Relaxed structures from a DFT study of the aqueous equilibrium [In(H2O)6]³⁺ + C4H4O4²⁻ ⇌ [In(C4H4O4)(H2O)5]⁺ + H2O; ligand, in any protonation state: succinate

They can include metastable forms and fragments. Learned potentials proposed many of the starting structures.

A dissolved species (4 C, 14 H, 1 In and 9 O atoms, charge +1, singlet), relaxed in B3LYP-D4 in a continuum of water:
28
pbc="F F F"
In 0.304 -0.077 -1.35
O 0.448 0.932 0.527
C -0.523 1.555 1.107
O -1.355 2.255 0.492
C -0.628 1.378 2.611
C 0.11 0.14 3.135
C -0.142 -1.099 2.278
O -1.319 -1.287 1.842
O 0.832 -1.866 2.019
H -0.222 2.288 3.084
H -1.699 1.354 2.859
H 1.193 0.314 3.186
H -0.234 -0.075 4.161
O 2.146 0.903 -2.105
O -0.905 1.642 -2.01
O 0.111 -1.028 -3.339
O 1.574 -1.646 -0.489
O -1.443 -1.276 -0.748
H 2.027 1.44 -2.909
H 2.886 0.298 -2.293
H -1.7 1.414 -2.522
H -1.211 2.032 -1.128
H -0.272 -1.924 -3.327
H 0.94 -1.094 -3.845
H 1.305 -1.835 0.468
H 1.529 -2.492 -0.964
H -2.293 -0.882 -1.004
H -1.458 -1.365 0.266

A dissolved species (4 C, 14 H, 1 In and 9 O atoms, charge +1, singlet), relaxed in B3LYP-D4 in a continuum of water:
28
pbc="F F F"
In -0.463 -0.042 -1.3
O -0.247 -0.825 0.711
C -0.866 -0.397 1.756
O -2.069 -0.058 1.757
C -0.044 -0.289 3.033
C 1.473 -0.209 2.797
C 1.823 0.608 1.573
O 2.685 0.259 0.761
O 1.105 1.7 1.421
H -0.276 -1.168 3.657
H -0.416 0.587 3.582
H 1.922 -1.202 2.669
H 1.953 0.255 3.675
O 0.312 1.878 -0.94
O 1.638 -0.765 -1.562
O -2.608 0.237 -0.795
O -0.858 0.473 -3.446
O -1.026 -2.107 -1.956
H -0.384 2.553 -0.981
H 0.89 1.891 0.402
H 2.173 -0.402 -0.812
H 2.061 -0.446 -2.377
H -2.965 1.115 -1.008
H -2.601 0.154 0.212
H -0.77 -0.263 -4.077
H -0.294 1.19 -3.788
H -1.822 -2.161 -2.513
H -0.325 -2.568 -2.449

A dissolved species (4 C, 16 H, 1 In and 10 O atoms, charge +1, singlet), relaxed in B3LYP-D4 in a continuum of water:
31
pbc="F F F"
In -0.417 -0.054 -1.223
O -0.409 -0.674 0.886
C -0.99 -0.157 1.905
O -2.121 0.383 1.861
C -0.229 -0.207 3.219
C 1.274 -0.44 3.043
C 1.885 0.442 1.957
O 2.773 -0.054 1.203
O 1.456 1.63 1.844
H -0.669 -1.014 3.829
H -0.438 0.731 3.754
H 1.49 -1.49 2.801
H 1.79 -0.216 3.992
O 0.118 1.94 -0.379
O 1.6 -1.007 -0.977
O -2.525 0.496 -0.688
O -1.551 -0.182 -3.237
O 0.8 0.954 -2.935
O -1.066 -2.212 -1.478
H 0.56 2.561 -0.979
H 0.692 1.877 0.451
H 2.096 -0.651 -0.18
H 2.198 -0.911 -1.736
H -2.8 1.374 -0.998
H -2.53 0.519 0.327
H -2.457 -0.517 -3.126
H -1.645 0.671 -3.693
H 0.947 0.384 -3.71
H 1.685 1.242 -2.654
H -0.791 -2.632 -2.311
H -0.726 -2.786 -0.769

A dissolved species (4 C, 12 H, 1 In and 8 O atoms, charge +1, singlet), relaxed in B3LYP-D4 in a continuum of water:
25
pbc="F F F"
In -0.187 -1.492 1.124
O 1.177 0.173 0.415
C 0.201 0.985 0.342
O -0.937 0.609 0.767
C 0.386 2.349 -0.268
C 1.246 2.324 -1.529
C 0.716 1.415 -2.609
O 1.318 1.601 -3.781
O -0.159 0.576 -2.453
H -0.602 2.785 -0.464
H 0.884 2.979 0.487
H 2.27 1.979 -1.306
H 1.35 3.337 -1.945
O 0.05 -0.835 3.284
O -2.305 -2.14 1.457
O 0.813 -3.254 1.338
O -0.559 -1.86 -1.079
H 1.214 -3.296 2.22
H -1.441 -2.22 -1.276
H -0.08 -1.542 3.939
H -2.409 -2.855 2.109
H -0.469 -1.047 -1.626
H -2.905 -1.429 1.743
H 0.967 0.969 -4.438
H -0.542 -0.111 3.551

A dissolved species with 12 outer waters (4 C, 38 H, 1 In and 21 O atoms, charge +1, singlet), relaxed in B3LYP-D4 in a continuum of water:
64
pbc="F F F"
In -0.233 0.852 -0.442
O -0.109 1.828 1.472
C -1.096 2.268 2.17
O -2.131 2.766 1.676
C -0.95 2.136 3.676
C 0.132 1.136 4.092
C 0.015 -0.195 3.362
O -1.144 -0.667 3.173
O 1.078 -0.774 2.967
H -0.717 3.135 4.081
H -1.936 1.863 4.079
H 1.137 1.547 3.929
H 0.039 0.928 5.171
O 1.19 2.314 -1.224
O -1.94 2.168 -0.915
O -0.349 -0.14 -2.39
O 1.435 -0.428 0.209
O -1.508 -0.67 0.483
H 0.781 2.829 -1.968
H 2.076 1.949 -1.505
H -2.733 1.664 -1.293
H -2.186 2.522 -0.012
H -0.694 -1.079 -2.324
H 0.567 -0.225 -2.811
H 1.377 -0.551 1.186
H 1.348 -1.351 -0.162
H -2.348 -1.02 0.09
H -1.518 -0.712 1.47
O -0.468 3.651 -2.854
H -1.166 3.255 -2.29
H -0.624 3.288 -3.74
O 1.019 -2.973 -0.506
H 1.761 -3.484 -0.863
H 0.931 -3.242 0.456
O -3.868 0.819 -2.064
H -3.813 -0.099 -1.717
H -3.423 0.781 -2.943
O 4.637 0.055 0.351
H 5.571 0.286 0.466
H 4.218 0.216 1.235
O -2.229 0.721 -4.299
H -1.484 0.502 -3.697
H -2.03 1.609 -4.633
O 2.044 -0.451 -3.4
H 2.135 -0.17 -4.323
H 2.659 0.129 -2.886
O -3.451 -1.722 -0.993
H -4.104 -2.367 -0.683
H -2.745 -2.232 -1.457
O 3.483 0.5 2.797
H 2.615 0.044 2.945
H 4.045 0.224 3.536
O -1.149 -2.667 -2.11
H -0.399 -2.926 -1.514
H -1.074 -3.226 -2.899
O 0.808 -3.399 2.112
H -0.135 -3.569 2.332
H 0.942 -2.471 2.431
O 3.536 1.209 -1.821
H 4.215 1.769 -2.228
H 3.955 0.81 -1.008
O -1.875 -3.302 2.889
H -1.638 -2.349 3.006
H -2.48 -3.313 2.131

A dissolved species with 12 outer waters (4 C, 38 H, 1 In and 21 O atoms, charge +1, singlet), relaxed in B3LYP-D4 in a continuum of water:
64
pbc="F F F"
In -0.613 -0.361 -0.295
O -0.457 -1.219 1.702
C -1.289 -1.07 2.675
O -2.522 -0.937 2.501
C -0.733 -1.048 4.083
C 0.778 -0.886 4.189
C 1.366 0.267 3.382
O 2.581 0.191 3.058
O 0.619 1.252 3.077
H -1.048 -1.987 4.57
H -1.263 -0.245 4.615
H 1.301 -1.805 3.888
H 1.048 -0.713 5.245
O 0.026 1.6 0.543
O 1.428 -0.98 -0.649
O -2.735 0.191 0.123
O -0.891 0.654 -2.223
O -1.394 -2.224 -1.15
H -0.78 2.183 0.605
H 0.331 1.489 1.498
H 2.144 -0.432 -0.187
H 1.687 -1.011 -1.611
H -2.779 1.157 0.34
H -2.889 -0.269 0.996
H -1.228 0.004 -2.894
H -0.057 1.062 -2.603
H -1.587 -2.1 -2.116
H -0.753 -2.996 -1.069
O -3.836 0.632 4.324
H -4.686 0.894 3.938
H -3.461 -0.028 3.693
O -2.343 2.752 0.962
H -2.238 2.726 1.958
H -2.67 3.633 0.728
O 0.29 -4.23 -0.804
H 0.712 -3.981 0.059
H 1.007 -4.197 -1.455
O 2.14 -0.885 -3.235
H 3.094 -1.001 -3.363
H 1.968 0.091 -3.315
O 0.501 -2.154 -5.036
H 0.68 -3.106 -5.006
H 1.156 -1.747 -4.417
O -1.72 -1.435 -3.713
H -2.519 -1.479 -4.258
H -0.963 -1.75 -4.279
O 3.303 0.445 0.477
H 3.09 1.335 0.125
H 3.06 0.468 1.438
O -1.827 2.438 3.561
H -1.002 1.902 3.493
H -2.521 1.827 3.899
O 1.245 -3.416 1.621
H 2.163 -3.112 1.574
H 0.714 -2.595 1.723
O 1.375 1.681 -3.146
H 1.339 2.319 -3.899
H 1.749 2.161 -2.368
O 2.192 2.702 -0.745
H 2.348 3.641 -0.564
H 1.365 2.463 -0.265
O 1.219 3.371 -5.296
H 2.081 3.702 -5.594
H 0.703 4.172 -5.111
